Relaxed crystal structures

HfMoRe (Imma), relaxed in r2SCAN:
{"group": "Imma", "cell": {"a": 5.283, "b": 5.315, "c": 7.482}, "sites": [["Hf", "4e", 0, 0.25, 0.6265], ["Mo", "4c", 0.25, 0.25, 0.25], ["Re", "4a", 0, 0, 0]]}

HfTiMo (P3m1), relaxed in r2SCAN:
{"group": "P3m1", "cell": {"a": 4.56, "c": 2.975}, "sites": [["Mo", "1a", 0, 0, 0], ["Hf", "1b", "1/3", "2/3", 0.3228], ["Ti", "1c", "2/3", "1/3", 0.7607]]}

HfTaMo (I4mm), relaxed in r2SCAN:
{"group": "I4mm", "cell": {"a": 3.296, "c": 10.134}, "sites": [["Mo", "2a", 0, 0, 0], ["Hf", "2a", 0, 0, 0.6693], ["Ta", "2a", 0, 0, 0.3617]]}

HfTaTc (I4mm), relaxed in r2SCAN:
{"group": "I4mm", "cell": {"a": 3.225, "c": 10.153}, "sites": [["Tc", "2a", 0, 0, 0], ["Hf", "2a", 0, 0, 0.6653], ["Ta", "2a", 0, 0, 0.3563]]}

HfTiTc (I4mm), relaxed in r2SCAN:
{"group": "I4mm", "cell": {"a": 3.225, "c": 10.1}, "sites": [["Tc", "2a", 0, 0, 0], ["Hf", "2a", 0, 0, 0.6591], ["Ti", "2a", 0, 0, 0.3626]]}

HfZrTc (I4mm), relaxed in r2SCAN:
{"group": "I4mm", "cell": {"a": 3.31, "c": 10.681}, "sites": [["Tc", "2a", 0, 0, 0], ["Hf", "2a", 0, 0, 0.6426], ["Zr", "2a", 0, 0, 0.3509]]}

HfTiTc (I4mm), relaxed in PBEsol:
{"group": "I4mm", "cell": {"a": 3.188, "c": 9.913}, "sites": [["Tc", "2a", 0, 0, 0], ["Hf", "2a", 0, 0, 0.6637], ["Ti", "2a", 0, 0, 0.3624]]}

HfTiRe (I4mm), relaxed in r2SCAN:
{"group": "I4mm", "cell": {"a": 3.242, "c": 10.086}, "sites": [["Re", "2a", 0, 0, 0], ["Hf", "2a", 0, 0, 0.6599], ["Ti", "2a", 0, 0, 0.362]]}

HfTiTc (Cmcm), relaxed in r2SCAN:
{"group": "Cmcm", "cell": {"a": 3.239, "b": 13.975, "c": 4.604}, "sites": [["Tc", "4c", 0, 0.0873, 0.25], ["Hf", "4c", 0, 0.4197, 0.25], ["Ti", "4c", 0, 0.7293, 0.25]]}

HfTiMo (Cmcm), relaxed in r2SCAN:
{"group": "Cmcm", "cell": {"a": 3.336, "b": 13.616, "c": 4.754}, "sites": [["Mo", "4c", 0, 0.0931, 0.25], ["Hf", "4c", 0, 0.4204, 0.25], ["Ti", "4c", 0, 0.7334, 0.25]]}

HfTaTc (Cmcm), relaxed in r2SCAN:
{"group": "Cmcm", "cell": {"a": 3.254, "b": 13.928, "c": 4.669}, "sites": [["Tc", "4c", 0, 0.087, 0.25], ["Hf", "4c", 0, 0.4205, 0.25], ["Ta", "4c", 0, 0.7369, 0.25]]}

HfTiMo (Imma), relaxed in r2SCAN:
{"group": "Imma", "cell": {"a": 5.646, "b": 5.161, "c": 7.458}, "sites": [["Hf", "4e", 0, 0.25, 0.626], ["Ti", "4c", 0.25, 0.25, 0.25], ["Mo", "4a", 0, 0, 0]]}

HfReTc (Imma), relaxed in r2SCAN:
{"group": "Imma", "cell": {"a": 5.316, "b": 5.199, "c": 7.345}, "sites": [["Hf", "4e", 0, 0.25, 0.6258], ["Tc", "4c", 0.25, 0.25, 0.25], ["Re", "4a", 0, 0, 0]]}

HfTcH (P4/mmm), relaxed in PBEsol:
{"group": "P4/mmm", "cell": {"a": 3.262, "c": 3.438}, "sites": [["Tc", "1a", 0, 0, 0], ["Hf", "1d", 0.5, 0.5, 0.5], ["H", "1b", 0, 0, 0.5]]}

HfZrRh (Fmmm), relaxed in r2SCAN:
{"group": "Fmmm", "cell": {"a": 9.689, "b": 8.693, "c": 5.59}, "sites": [["Hf", "8g", 0.1583, 0, 0], ["Zr", "8h", 0, 0.3285, 0], ["Rh", "8f", 0.25, 0.25, 0.25]]}

HfTaMo (Imma), relaxed in PBEsol:
{"group": "Imma", "cell": {"a": 5.533, "b": 5.271, "c": 7.578}, "sites": [["Hf", "4e", 0, 0.25, 0.6259], ["Ta", "4c", 0.25, 0.25, 0.25], ["Mo", "4a", 0, 0, 0]]}

HfTaTc (P4/nmm), relaxed in r2SCAN:
{"group": "P4/nmm", "origin": 2, "cell": {"a": 3.226, "c": 10.261}, "sites": [["Ta", "2c", 0.25, 0.25, 0.0875], ["Tc", "2c", 0.25, 0.25, 0.7649], ["Hf", "2c", 0.25, 0.25, 0.3928]]}

HfZrTc (Cmcm), relaxed in r2SCAN:
{"group": "Cmcm", "cell": {"a": 3.332, "b": 14.389, "c": 4.813}, "sites": [["Tc", "4c", 0, 0.0789, 0.25], ["Hf", "4c", 0, 0.4255, 0.25], ["Zr", "4c", 0, 0.7259, 0.25]]}

HfTaTc (Cmcm), relaxed in PBEsol:
{"group": "Cmcm", "cell": {"a": 3.228, "b": 13.831, "c": 4.617}, "sites": [["Tc", "4c", 0, 0.0868, 0.25], ["Hf", "4c", 0, 0.4206, 0.25], ["Ta", "4c", 0, 0.7391, 0.25]]}
